Relaxed point defects in Zn2Sn2As3N (C2)

Each is one defect in a periodic cell, named by the atoms that it adds and removes. Nearby atoms may have rearranged, and its site needn't be the most stable one. Unless it was free, the lattice is the bulk crystal's, which may come from another functional.

One interstitial As atom (As19N6Sn12Zn12, charge -1), loosely relaxed in r2SCAN:
49
Lattice="-3.7021 8.4308 -4.9865 3.7021 8.4308 4.9865 4.9516 0 -9.9917" pbc="T T T"
As 2.478 6.775 -11.062
As 2.336 12.421 -10.95
Zn 0.547 8.271 -10.789
As 3.926 3.715 -9.413
Zn 3.259 11.231 -9.02
As 1.428 9.595 -8.912
Zn 3.075 5.841 -8.85
Sn 5.536 13.641 -8.041
Sn 5.427 8.123 -7.919
Sn 5.232 2.294 -7.751
N 3.864 12.448 -7.517
N 3.688 6.976 -7.355
N 3.582 1.021 -7.281
Sn 2.153 13.627 -7.052
Sn 1.932 2.361 -6.919
Sn 1.961 8.121 -6.883
As 0.061 12.47 -6.185
As -0.111 6.833 -6.049
Zn -1.935 8.435 -5.981
As 6.246 9.759 -6.026
Zn 4.224 5.637 -5.929
Zn 4.322 11.3 -5.907
As 2.474 4.074 -4.996
As 2.474 9.845 -4.999
As 2.475 15.222 -4.996
Zn 0.725 5.637 -4.065
Zn 0.627 11.299 -4.084
Zn 6.886 8.434 -4.013
As -1.293 9.756 -3.966
As 5.06 6.833 -3.946
As 4.89 12.477 -3.809
Sn 3.018 2.36 -3.077
Sn 2.989 8.124 -3.114
Sn 2.794 13.625 -2.942
N 1.369 1.022 -2.713
N 1.264 6.976 -2.639
N 1.084 12.447 -2.475
Sn -0.276 2.298 -2.241
Sn -0.475 8.12 -2.074
Sn -0.587 13.644 -1.953
Zn 1.887 5.838 -1.149
As 3.522 9.597 -1.083
Zn 1.689 11.231 -0.972
As 1.024 3.713 -0.581
As -0.002 9.695 -0.002
As -0.001 15.342 -0.001
Zn 4.402 8.272 0.794
As 2.614 12.42 0.959
As 2.473 6.776 1.067

One interstitial As atom (As19N6Sn12Zn12, charge -3), loosely relaxed in r2SCAN:
49
Lattice="-3.7021 8.4308 -4.9865 3.7021 8.4308 4.9865 4.9516 0 -9.9917" pbc="T T T"
As 2.431 6.78 -11.053
Zn 0.848 8.593 -11.143
As 2.367 12.392 -11.052
As 4.948 4.268 -9.946
As 4.963 9.637 -9.944
As 4.943 15.337 -9.947
Zn 3.065 5.599 -8.964
Zn 3.239 11.182 -9.046
As 1.447 9.613 -8.891
Sn 5.531 2.51 -8.129
Sn 5.335 7.972 -7.972
Sn 5.441 13.644 -8.014
N 3.884 1.333 -7.67
N 3.809 12.355 -7.529
N 3.638 6.803 -7.449
Sn 2.096 13.539 -7.037
Sn 2.05 2.29 -6.904
Sn 1.955 8.014 -6.897
As -0.032 12.362 -6.095
As 2.403 15.887 -6.14
Zn 4.182 5.543 -5.966
As 6.008 9.573 -6.022
As -0.069 6.714 -5.891
Zn -1.928 8.39 -5.885
Zn 4.242 11.219 -5.901
As 2.467 9.723 -4.956
As 2.472 4.041 -4.949
As 5.006 6.717 -4.019
Zn 6.861 8.398 -4.018
Zn 0.699 11.227 -4.006
Zn 0.761 5.547 -3.938
As -1.071 9.58 -3.889
As 4.97 12.376 -3.824
As 2.535 15.888 -3.793
Sn 2.887 2.263 -3.007
Sn 2.984 8.018 -3.012
Sn 2.836 13.557 -2.883
N 1.301 6.81 -2.456
N 1.135 12.358 -2.374
N 1.043 1.325 -2.231
Sn -0.392 7.985 -1.931
Sn -0.502 13.641 -1.891
Sn -0.595 2.507 -1.773
As 3.511 9.614 -1.017
Zn 1.877 5.595 -0.95
Zn 1.726 11.196 -0.855
As 2.506 6.774 1.143
Zn 4.087 8.588 1.238
As 2.578 12.396 1.151

One interstitial As atom (As19N6Sn12Zn12, charge +2, atomic moments summing to 0.6 μB), relaxed in r2SCAN:
49
Lattice="-3.7021 8.4308 -4.9865 3.7021 8.4308 4.9865 4.9516 0 -9.9917" pbc="T T T"
As 2.441 6.739 -11.059
As 2.318 12.421 -11.143
Zn 0.642 8.335 -10.836
Zn 3.104 11.252 -9.194
Zn 3.275 5.786 -8.969
As 1.404 9.559 -8.868
As 1.571 4.051 -8.451
Sn 5.401 2.329 -8.015
Sn 5.404 8.135 -8.007
Sn 5.392 13.509 -7.951
N 3.494 12.494 -7.65
N 3.771 1.102 -7.382
N 3.762 6.923 -7.412
Sn 1.849 13.684 -7.029
Sn 1.974 7.985 -6.931
Sn 2.105 2.233 -6.712
Zn 3.604 11.154 -6.219
As -0.049 6.658 -6.063
As -0.178 12.422 -6.02
Zn 4.235 5.621 -5.933
Zn -1.846 8.303 -5.937
As 6.457 9.414 -5.941
As 5.893 11.741 -5.645
As 2.506 15.256 -5.045
As 2.52 4.054 -4.884
As 2.272 9.675 -4.947
Zn 0.721 5.567 -3.972
As 4.996 6.852 -3.954
Zn 0.56 11.277 -3.989
As -1.166 9.557 -3.91
Zn 6.993 8.236 -3.838
Sn 2.889 13.592 -3.064
Sn 3.058 2.346 -2.977
Sn 2.943 8.041 -2.988
N 1.419 1.047 -2.553
N 1.243 6.84 -2.482
N 1.209 12.432 -2.476
Sn -0.214 2.266 -2.077
Sn -0.464 8.019 -1.954
Sn -0.499 13.636 -1.923
As 3.589 9.579 -1.026
Zn 1.768 5.691 -0.912
Zn 1.807 11.267 -0.929
As -0.008 3.997 -0.039
As 0.004 9.77 -0.025
As 0.074 15.243 0.068
Zn 4.467 8.307 0.907
As 2.594 12.371 1.117
As 2.53 6.823 1.151

One interstitial Zn atom (As18N6Sn12Zn13, charge +2), loosely relaxed in r2SCAN:
49
Lattice="-3.7021 8.4308 -4.9865 3.7021 8.4308 4.9865 4.9516 0 -9.9917" pbc="T T T"
As 2.404 6.807 -11.218
Zn 0.791 8.679 -11.166
As 2.324 12.383 -11.034
As 4.914 4.179 -10.026
As 4.912 15.328 -10.005
As 4.96 9.679 -9.911
Zn 0.918 6.97 -9.259
Zn 3.173 11.178 -9.06
Zn 3.192 5.638 -8.991
As 1.303 9.547 -8.851
Sn 5.436 2.515 -8.101
Sn 5.362 13.586 -8.106
Sn 5.45 7.987 -7.969
N 3.707 1.336 -7.585
N 3.69 12.396 -7.503
N 3.741 6.819 -7.429
Sn 2 13.585 -6.974
Sn 2.007 2.471 -6.941
Sn 2.071 8.013 -6.809
As -0.124 6.794 -6.052
As 6.076 9.627 -6.068
As -0.107 12.39 -6.07
Zn 4.268 5.618 -5.864
Zn -1.96 8.413 -5.939
Zn 4.269 11.243 -5.949
As 2.461 4.117 -4.952
As 2.494 9.747 -4.911
As 2.316 15.167 -4.853
Zn 6.864 8.472 -4.065
Zn 0.681 5.664 -4.017
Zn 0.624 11.206 -4.026
As 5.084 6.813 -3.87
As -1.181 9.593 -3.929
As 4.96 12.469 -3.906
Sn 2.887 2.398 -3.017
Sn 2.983 8.014 -2.979
Sn 2.784 13.487 -2.862
N 1.196 1.23 -2.453
N 1.246 6.86 -2.475
N 1.101 12.321 -2.391
Sn -0.511 2.434 -1.966
Sn -0.401 8.108 -1.958
Sn -0.548 13.606 -1.924
As 3.639 9.622 -1.064
Zn 1.796 5.636 -0.947
Zn 1.756 11.168 -0.863
Zn 4.329 8.483 0.997
As 2.58 6.772 1.098
As 2.571 12.445 1.074

One interstitial Sn atom (As18N6Sn13Zn12, charge +4), relaxed in r2SCAN:
49
Lattice="-3.7021 8.4308 -4.9865 3.7021 8.4308 4.9865 4.9516 0 -9.9917" pbc="T T T"
As 2.428 6.795 -11.279
Zn 0.955 8.755 -11.273
As 2.303 12.371 -11.077
As 4.982 9.644 -9.909
Sn 0.864 6.939 -9.087
Zn 3.238 11.205 -9.139
Zn 3.279 5.592 -8.899
As 1.321 9.6 -8.841
Sn 5.473 2.535 -8.175
Sn 5.359 13.596 -8.179
Sn 5.505 7.975 -7.989
N 3.758 1.349 -7.638
N 3.699 12.399 -7.554
N 3.778 6.851 -7.399
Sn 1.984 13.549 -7.04
Sn 2.062 2.429 -6.929
Sn 2.218 8.147 -6.699
As -0.074 6.802 -6.19
As 6.085 9.63 -6.107
As -0.108 12.359 -6.07
Zn -1.957 8.385 -6.008
Zn 4.322 11.272 -6.03
Zn 4.278 5.621 -5.854
As 2.472 4.118 -4.971
As 2.591 9.849 -4.795
As 2.114 15.003 -4.795
Zn 0.713 5.691 -4.084
Zn 6.893 8.49 -4.102
As -1.176 9.542 -3.989
Zn 0.594 11.171 -4.018
As 5.118 6.827 -3.896
As 4.98 12.385 -3.901
Sn 2.86 2.41 -3.033
Sn 3.027 8.005 -2.955
Sn 2.743 13.29 -2.813
N 1.186 1.238 -2.476
N 1.27 6.861 -2.529
N 1.034 12.226 -2.346
Sn -0.518 2.45 -2.004
Sn -0.356 8.121 -1.986
Sn -0.567 13.585 -1.933
As 3.667 9.624 -1.061
Zn 1.812 5.641 -1.011
Zn 1.751 11.125 -0.81
As -0.018 4.21 -0.088
As -0.033 15.346 -0.068
Zn 4.283 8.494 1.015
As 2.593 12.486 1.043
As 2.6 6.725 1.061

One interstitial Sn atom (As18N6Sn13Zn12, charge +2), loosely relaxed in r2SCAN:
49
Lattice="-3.7021 8.4308 -4.9865 3.7021 8.4308 4.9865 4.9516 0 -9.9917" pbc="T T T"
As 2.467 6.734 -11.05
Zn 0.68 8.42 -10.988
As 2.469 12.332 -10.901
As 4.956 9.535 -9.929
Zn 3.136 5.565 -8.962
As 1.482 9.496 -8.905
Zn 3.246 11.16 -8.928
Sn 5.509 13.592 -8.008
Sn 5.546 2.406 -7.918
Sn 5.233 7.793 -7.857
N 3.815 1.194 -7.53
N 3.82 12.412 -7.467
N 3.553 6.65 -7.328
Sn 2.116 2.36 -6.971
Sn 2.13 13.65 -7.023
Sn 1.946 7.949 -6.895
As 6.227 9.557 -6.219
As -0.112 6.691 -6.08
As 0.074 12.396 -6.101
Zn 4.354 11.122 -6.009
Zn 4.29 5.487 -5.851
Zn -1.786 8.415 -5.841
As 2.558 3.987 -4.976
As 2.517 9.714 -5.044
As 2.597 15.311 -5.04
Zn 0.806 5.532 -4.166
Zn 6.976 8.449 -4.111
As 5.157 6.81 -3.964
Zn 0.773 11.227 -4.04
As 5.111 12.294 -3.977
As -1.033 9.606 -3.862
Sn 3.024 8.001 -3.16
Sn 3.048 13.601 -3.101
Sn 3.17 2.358 -3.037
N 1.321 6.8 -2.654
N 1.321 12.46 -2.537
N 1.477 1.264 -2.392
Sn -0.374 7.923 -2.008
Sn -0.396 13.542 -1.838
Sn -0.107 2.529 -1.613
Zn 2.015 5.562 -1.31
As 3.683 9.531 -1.171
Zn 1.963 11.3 -1.064
As 0.099 15.324 0.038
As 0.324 4.457 0.354
As 2.093 6.209 1.098
Sn 4.257 8.251 1.193
Zn 2.069 9.938 1.216
As 2.678 12.336 1.167

One interstitial Sn atom (As18N6Sn13Zn12, charge +3, atomic moments summing to 0.6 μB), loosely relaxed in r2SCAN:
49
Lattice="-3.7021 8.4308 -4.9865 3.7021 8.4308 4.9865 4.9516 0 -9.9917" pbc="T T T"
As 2.469 6.736 -11.051
Zn 0.697 8.432 -10.97
As 2.472 12.351 -10.972
As 4.86 9.484 -9.917
Zn 3.147 5.551 -8.985
Zn 3.205 11.208 -8.953
As 1.468 9.509 -8.891
Sn 5.466 13.615 -7.993
Sn 5.564 2.364 -7.948
Sn 5.305 7.776 -7.913
N 3.824 1.187 -7.514
N 3.797 12.41 -7.461
N 3.63 6.647 -7.36
Sn 2.157 2.396 -6.973
Sn 2.092 13.623 -6.999
Sn 2.002 7.944 -6.909
As 6.185 9.552 -6.18
As -0.064 6.709 -6.054
As 0.041 12.383 -6.068
Zn 4.322 11.14 -5.982
Zn 4.316 5.504 -5.852
Zn -1.802 8.374 -5.819
As 2.531 9.679 -5.02
As 2.62 15.312 -5.011
As 2.586 3.987 -4.949
Zn 0.858 5.536 -4.133
Zn 6.981 8.431 -4.075
Zn 0.799 11.22 -4.038
As 5.098 12.316 -3.966
As 5.166 6.796 -3.941
As -1.003 9.591 -3.871
Sn 3.015 7.944 -3.132
Sn 3.141 2.338 -2.995
Sn 3.056 13.613 -3.048
N 1.334 6.751 -2.573
N 1.324 12.458 -2.529
N 1.408 1.203 -2.38
Sn -0.377 7.894 -2.031
Sn -0.383 13.563 -1.868
Sn -0.223 2.465 -1.712
As 3.679 9.585 -1.216
Zn 1.927 5.517 -1.141
Zn 1.991 11.359 -1.048
As 0.083 15.307 0.032
As 0.175 4.225 0.189
Sn 4.317 8.333 1.032
As 2.411 6.492 1.087
Zn 1.944 10.033 1.171
As 2.665 12.394 1.173

N in place of one Zn atom (As18N7Sn12Zn11, charge +1), loosely relaxed in r2SCAN:
48
Lattice="-3.7021 8.4308 -4.9865 3.7021 8.4308 4.9865 4.9516 0 -9.9917" pbc="T T T"
As 2.337 12.427 -11.041
As 2.192 6.645 -10.808
N 0.649 7.583 -10.171
As 4.923 15.388 -9.993
As 1.189 9.22 -9.389
Zn 3.434 11.297 -9.186
Zn 3.22 5.515 -8.859
Sn 5.363 2.455 -8.035
Sn 5.511 7.981 -8.013
Sn 5.361 13.709 -8.04
N 3.68 1.359 -7.615
N 3.772 6.848 -7.461
N 3.711 12.406 -7.545
Sn 2.044 8.11 -7.068
Sn 2.031 13.633 -7.059
Sn 2.022 2.418 -6.983
As -0.049 12.36 -6.163
As -0.064 6.875 -6.129
As 6.121 9.635 -6.124
Zn 4.283 11.241 -5.959
Zn 4.237 5.667 -5.867
Zn -1.912 8.476 -5.934
As 2.427 4.132 -5.01
As 2.459 9.765 -5.037
As 2.59 15.335 -4.995
Zn 0.663 5.714 -4.078
Zn 6.864 8.526 -4.038
Zn 0.679 11.246 -4.038
As 5.024 6.89 -3.907
As -1.188 9.662 -3.901
As 5.005 12.416 -3.903
Sn 2.947 2.329 -3.177
Sn 2.865 8.075 -3.036
Sn 2.915 13.607 -2.973
N 1.227 1.256 -2.494
N 1.151 6.882 -2.486
N 1.21 12.42 -2.456
Sn -0.455 2.486 -1.966
Sn -0.611 8.061 -1.946
Sn -0.479 13.627 -1.921
As 3.625 9.629 -1.091
Zn 1.813 5.62 -1.04
Zn 1.81 11.242 -0.92
As 0.051 4.183 -0.02
As 0.071 9.659 0.025
As 2.683 6.735 1.042
Zn 4.386 8.499 0.955
As 2.534 12.515 1.097

N in place of one Zn atom (As18N7Sn12Zn11, charge -1), relaxed in r2SCAN:
48
Lattice="-3.7021 8.4308 -4.9865 3.7021 8.4308 4.9865 4.9516 0 -9.9917" pbc="T T T"
Sn 1.666 10.269 -12.403
As 2.359 12.39 -11.047
As 2.312 7.046 -10.828
N 1.799 8.829 -10.695
As 4.871 15.352 -10.076
Zn 3.284 5.462 -8.977
As 1.57 9.532 -9.002
Zn 3.288 11.346 -9.039
Sn 5.454 7.972 -8.067
Sn 5.31 13.857 -7.946
N 3.463 1.279 -7.764
N 3.766 6.75 -7.474
N 3.683 12.538 -7.464
Sn 1.92 2.408 -7.076
Sn 2.034 7.893 -6.99
Sn 1.966 13.705 -6.887
As 6.036 9.633 -6.193
As -0.097 12.309 -6.202
As -0.141 6.797 -6.116
Zn 4.217 11.26 -5.956
Zn 4.235 5.561 -5.891
Zn -1.975 8.465 -5.943
As 2.403 4.051 -5.062
As 2.396 9.705 -5.073
As 2.583 15.392 -4.966
Zn 6.744 8.446 -4.192
Zn 0.656 5.614 -4.086
Zn 0.582 11.209 -4.08
As 4.947 12.488 -3.959
As 4.992 6.777 -3.902
As -1.239 9.564 -3.843
Sn 2.923 2.272 -3.191
Sn 2.922 8.05 -3.057
Sn 2.822 13.652 -3.078
N 1.172 1.215 -2.528
N 1.273 6.795 -2.549
N 1.17 12.387 -2.512
Sn -0.523 13.592 -2.019
Sn -0.47 2.497 -1.897
Sn -0.402 7.971 -1.94
As 3.557 9.646 -1.095
Zn 1.706 5.506 -1.016
Zn 1.766 11.299 -0.899
As 0.055 9.716 0.022
As 0.137 4.014 0.147
Zn 4.39 8.405 0.898
As 2.583 6.741 0.998
As 2.453 12.537 1.17

N in place of one Sn atom (As18N7Sn11Zn12, charge +1), loosely relaxed in r2SCAN:
48
Lattice="-3.7021 8.4308 -4.9865 3.7021 8.4308 4.9865 4.9516 0 -9.9917" pbc="T T T"
As 2.313 12.086 -11.647
As 2.422 6.74 -11.021
Zn 0.578 8.395 -10.947
As 4.961 9.749 -9.939
As 4.917 15.325 -9.945
Zn 3.202 5.569 -8.961
As 1.316 9.607 -8.934
Zn 3.199 11.13 -8.95
N 6.094 2.966 -8.43
Sn 5.435 8.04 -7.999
Sn 5.44 13.625 -8.006
N 3.723 6.844 -7.489
N 3.703 12.44 -7.504
N 3.438 0.917 -7.385
Sn 2.016 8.051 -6.963
Sn 2.015 13.664 -6.951
Sn 2.007 2.274 -6.932
Zn 4.276 5.405 -6.126
As -0.141 12.465 -6.083
As -0.121 6.882 -6.011
As 6.081 9.596 -6.013
Zn -1.965 8.491 -5.902
Zn 4.283 11.267 -5.919
As 2.408 4.072 -5.032
As 2.475 9.731 -4.988
As 2.481 15.307 -4.94
As 5.013 6.615 -4.05
Zn 0.738 11.292 -4.057
Zn 0.653 5.657 -4.012
Zn 6.772 8.352 -3.995
As -1.374 9.991 -3.924
As 5.062 12.379 -3.843
Sn 2.925 2.428 -3.053
Sn 2.948 7.981 -3.076
Sn 2.95 13.655 -2.964
N 1.238 1.185 -2.521
N 1.152 6.919 -2.493
N 1.237 12.442 -2.455
Sn -0.564 8.184 -1.973
Sn -0.416 2.357 -1.856
Sn -0.482 13.624 -1.92
As 3.532 9.55 -1.094
Zn 1.764 5.72 -0.973
Zn 1.795 11.232 -0.913
As 0.208 3.95 0.252
Zn 4.392 8.427 0.916
As 2.569 6.765 1.102
As 2.619 12.383 1.163

N in place of one Sn atom (As18N7Sn11Zn12, charge -1), loosely relaxed in r2SCAN:
48
Lattice="-3.7021 8.4308 -4.9865 3.7021 8.4308 4.9865 4.9516 0 -9.9917" pbc="T T T"
As 2.214 11.876 -11.739
As 2.46 6.758 -11.015
Zn 0.604 8.42 -10.95
As 4.888 15.317 -9.971
As 4.954 9.737 -9.928
Zn 3.249 5.511 -8.977
As 1.335 9.629 -8.901
Zn 3.27 11.067 -8.761
N 5.989 2.941 -8.557
Sn 5.43 8.007 -7.987
Sn 5.465 13.673 -8.012
N 3.72 6.808 -7.472
N 3.753 12.483 -7.456
N 3.508 0.997 -7.391
Sn 2.027 8.026 -6.953
Sn 2.034 13.693 -6.97
Sn 2.001 2.258 -6.908
Zn 4.317 5.343 -6.126
As -0.073 12.497 -6.092
As -0.131 6.9 -6.023
As 6.08 9.614 -6.044
Zn -2.013 8.492 -5.877
Zn 4.306 11.304 -5.855
As 2.421 4.059 -5.004
As 2.485 9.73 -4.992
As 2.504 15.328 -4.941
As 5.019 6.653 -4.066
Zn 0.675 5.66 -4.034
Zn 6.781 8.396 -3.977
As -1.346 10.05 -3.999
Zn 0.745 11.298 -4.039
As 5.039 12.414 -3.785
Sn 2.95 7.98 -3.081
Sn 2.929 2.429 -3.014
Sn 2.902 13.671 -2.955
N 1.227 1.2 -2.521
N 1.152 6.943 -2.517
N 1.23 12.442 -2.43
Sn -0.587 8.212 -2.032
Sn -0.444 2.382 -1.895
Sn -0.59 13.501 -1.865
As 3.529 9.53 -1.088
Zn 1.742 5.715 -0.98
Zn 1.791 11.216 -0.91
As 0.207 4.033 0.11
Zn 4.374 8.388 0.942
As 2.606 12.406 1.13
As 2.559 6.74 1.156

N in place of one Sn atom (As18N7Sn11Zn12, charge -3), loosely relaxed in r2SCAN:
48
Lattice="-3.7021 8.4308 -4.9865 3.7021 8.4308 4.9865 4.9516 0 -9.9917" pbc="T T T"
As 2.499 6.836 -11.049
Zn 0.679 8.468 -11.013
As 4.847 9.67 -10.041
Zn 3.16 5.637 -9.009
As 1.322 9.63 -8.897
Zn 3.267 11.085 -8.799
N 5.863 3.27 -8.562
Sn 5.419 8.061 -8.053
Sn 5.463 13.68 -7.949
N 3.693 6.891 -7.483
N 3.476 0.993 -7.413
N 3.753 12.454 -7.435
Sn 1.99 2.263 -6.926
Sn 1.99 8.053 -6.921
Sn 2.033 13.663 -6.914
As 5.794 3.651 -6.743
Zn 4.284 5.487 -6.123
As 6.097 9.6 -6.052
As -0.161 6.891 -5.999
As -0.002 12.367 -6.008
Zn 4.29 11.267 -5.821
Zn -1.903 8.687 -5.729
As 2.457 4.034 -5.026
As 2.468 9.725 -4.936
As 2.536 15.329 -4.92
Zn 0.735 5.565 -4.064
As 5.111 6.625 -4.037
Zn 6.859 8.37 -4.01
Zn 0.555 11.118 -3.902
As 5.034 12.434 -3.783
As -1.667 10.089 -3.687
Sn 3.043 7.919 -3.081
Sn 2.934 2.437 -3.004
Sn 2.857 13.635 -2.931
N 1.231 1.229 -2.482
N 1.406 6.713 -2.537
N 1.18 12.399 -2.403
Sn -0.398 8.066 -2.314
Sn -0.434 2.431 -1.842
Sn -0.592 13.532 -1.808
As 3.533 9.523 -1.088
Zn 1.908 5.627 -0.954
Zn 1.715 11.153 -0.877
As 0.117 4.26 0.073
As 0.041 15.324 0.054
Zn 4.395 8.412 0.969
As 2.582 12.38 1.139
As 2.59 6.757 1.177

N in place of one Sn atom (As18N7Sn11Zn12, charge -2, atomic moments summing to 0.6 μB), loosely relaxed in r2SCAN:
48
Lattice="-3.7021 8.4308 -4.9865 3.7021 8.4308 4.9865 4.9516 0 -9.9917" pbc="T T T"
As 2.474 6.802 -11.038
Zn 0.649 8.455 -10.983
As 4.876 9.685 -10.01
As 4.939 15.328 -9.936
Zn 3.181 5.609 -8.992
As 1.318 9.629 -8.887
Zn 3.269 11.063 -8.779
N 5.987 3.185 -8.561
Sn 5.416 8.039 -8.022
Sn 5.456 13.657 -7.968
N 3.694 6.858 -7.46
N 3.509 0.999 -7.405
N 3.743 12.445 -7.437
Sn 2.01 2.265 -6.929
Sn 1.993 8.044 -6.918
Sn 2.036 13.674 -6.932
As 5.888 3.595 -6.716
Zn 4.305 5.441 -6.118
As -0.154 6.897 -5.983
As 6.087 9.593 -6.032
As -0.041 12.44 -6.043
Zn -1.977 8.589 -5.792
Zn 4.291 11.271 -5.816
As 2.459 4.045 -5.02
As 2.47 9.713 -4.933
As 2.509 15.33 -4.926
Zn 0.728 5.583 -4.046
As 5.078 6.635 -4.036
Zn 6.829 8.377 -3.98
Zn 0.675 11.234 -3.962
As -1.485 10.118 -3.867
As 5.025 12.44 -3.778
Sn 3.007 7.924 -3.062
Sn 2.927 2.434 -3
Sn 2.868 13.665 -2.926
N 1.222 1.218 -2.492
N 1.31 6.782 -2.528
N 1.196 12.436 -2.397
Sn -0.487 8.116 -2.216
Sn -0.445 2.411 -1.856
Sn -0.586 13.563 -1.845
As 3.543 9.538 -1.103
Zn 1.804 5.659 -0.954
Zn 1.731 11.171 -0.883
As 0.132 4.166 0.11
Zn 4.376 8.42 0.949
As 2.588 12.385 1.139
As 2.576 6.766 1.164

As in place of one Zn atom (As19N6Sn12Zn11, charge +3), loosely relaxed in r2SCAN:
48
Lattice="-3.7021 8.4308 -4.9865 3.7021 8.4308 4.9865 4.9516 0 -9.9917" pbc="T T T"
As 2.425 6.711 -11.065
As 2.393 12.424 -11.067
As 0.592 8.357 -10.856
As 4.945 4.108 -9.99
Zn 3.237 11.222 -9.13
Zn 3.181 5.562 -8.919
As 1.315 9.598 -8.863
Sn 5.377 13.616 -8.121
Sn 5.471 2.407 -8.009
Sn 5.472 8.007 -7.985
N 3.748 6.819 -7.48
N 3.708 12.408 -7.533
N 3.758 1.082 -7.351
Sn 1.992 13.591 -7.08
Sn 1.949 2.39 -6.904
Sn 2.028 7.95 -6.917
As -0.12 6.808 -6.079
As -0.084 12.411 -6.083
Zn -1.932 8.444 -5.972
As 6.089 9.606 -6.033
Zn 4.255 11.224 -5.983
Zn 4.286 5.616 -5.929
As 2.406 15.347 -5.05
As 2.456 4.134 -5.019
As 2.46 9.735 -5.029
Zn 0.666 5.665 -4.034
Zn 6.874 8.382 -4.041
Zn 0.694 11.254 -4.04
As 5.02 6.817 -3.934
As -1.128 9.612 -3.944
As 5.074 12.366 -3.936
Sn 2.855 2.454 -3.061
Sn 2.922 8.033 -3.054
Sn 2.998 13.596 -2.986
N 1.204 1.237 -2.493
N 1.213 6.852 -2.494
N 1.249 12.457 -2.512
Sn -0.434 8.103 -1.962
Sn -0.46 13.637 -1.976
Sn -0.511 2.414 -1.949
As 3.554 9.611 -1.093
Zn 1.788 5.628 -0.985
Zn 1.789 11.291 -0.949
As 0.056 9.71 0.041
As -0.004 15.349 -0.027
Zn 4.311 8.506 0.961
As 2.601 6.768 1.059
As 2.581 12.443 1.096

As in place of one Zn atom (As19N6Sn12Zn11, charge +1), loosely relaxed in r2SCAN:
48
Lattice="-3.7021 8.4308 -4.9865 3.7021 8.4308 4.9865 4.9516 0 -9.9917" pbc="T T T"
As 2.376 12.421 -11.062
As 2.39 6.749 -11.024
As 0.452 8.392 -10.995
As 4.96 9.668 -9.948
Zn 3.188 11.206 -9.095
Zn 3.17 5.574 -8.94
As 1.32 9.543 -8.919
Sn 5.484 2.541 -8.125
Sn 5.378 13.632 -8.059
Sn 5.441 7.97 -8.009
N 3.79 1.365 -7.614
N 3.694 12.417 -7.525
N 3.731 6.799 -7.448
Sn 2.028 2.461 -6.993
Sn 2.011 7.956 -6.932
Sn 2.014 13.627 -6.949
As -0.118 6.783 -6.07
As 6.085 9.615 -6.116
As -0.083 12.386 -6.09
Zn -1.929 8.426 -5.956
Zn 4.253 11.227 -5.972
Zn 4.285 5.634 -5.868
As 2.464 4.123 -4.991
As 2.478 9.72 -5.025
As 2.44 15.176 -4.839
Zn 6.887 8.491 -4.107
Zn 0.682 5.668 -4.035
Zn 0.683 11.206 -4.034
As 5.08 6.838 -3.873
As -1.145 9.605 -3.936
As 5.018 12.419 -3.937
Sn 2.902 2.406 -3.06
Sn 2.956 8.066 -3.026
Sn 2.906 13.507 -2.919
N 1.225 1.211 -2.498
N 1.238 6.878 -2.501
N 1.183 12.345 -2.43
Sn -0.477 2.415 -1.983
Sn -0.472 8.067 -1.967
Sn -0.47 13.621 -1.949
As 3.668 9.619 -1.072
Zn 1.821 5.643 -0.997
Zn 1.776 11.179 -0.886
As 0.006 4.187 -0.087
As -0.006 15.344 -0.012
Zn 4.393 8.417 0.954
As 2.597 6.766 1.074
As 2.564 12.451 1.085

As in place of one Zn atom (As19N6Sn12Zn11, charge +2, atomic moments summing to 0.6 μB), loosely relaxed in r2SCAN:
48
Lattice="-3.7021 8.4308 -4.9865 3.7021 8.4308 4.9865 4.9516 0 -9.9917" pbc="T T T"
As 2.386 12.421 -11.064
As 2.418 6.733 -11.045
As 0.531 8.383 -10.939
Zn 3.222 11.219 -9.11
Zn 3.172 5.571 -8.924
As 1.327 9.578 -8.899
Sn 5.48 2.48 -8.068
Sn 5.382 13.63 -8.087
Sn 5.459 7.988 -7.999
N 3.77 1.248 -7.5
N 3.742 6.807 -7.463
N 3.704 12.417 -7.529
Sn 1.994 13.603 -7.023
Sn 1.986 2.434 -6.947
Sn 2.018 7.951 -6.927
As -0.116 6.796 -6.071
As 6.084 9.613 -6.078
As -0.087 12.389 -6.084
Zn -1.933 8.431 -5.961
Zn 4.25 11.228 -5.981
Zn 4.287 5.62 -5.901
As 2.461 4.126 -5.001
As 2.464 9.729 -5.03
As 2.378 15.241 -4.94
Zn 6.878 8.445 -4.075
Zn 0.68 5.671 -4.034
Zn 0.686 11.228 -4.025
As 5.053 6.828 -3.903
As -1.14 9.607 -3.94
As 5.044 12.396 -3.938
Sn 2.883 2.42 -3.063
Sn 2.945 8.048 -3.043
Sn 2.955 13.552 -2.946
N 1.212 1.222 -2.49
N 1.231 6.868 -2.499
N 1.221 12.396 -2.464
Sn -0.5 2.416 -1.974
Sn -0.45 8.087 -1.964
Sn -0.463 13.624 -1.955
As 3.624 9.607 -1.081
Zn 1.798 5.627 -0.999
Zn 1.801 11.234 -0.912
As -0.005 4.145 -0.045
As 0.041 9.693 0.04
As -0.007 15.347 -0.017
Zn 4.335 8.457 0.974
As 2.592 6.75 1.068
As 2.575 12.458 1.089
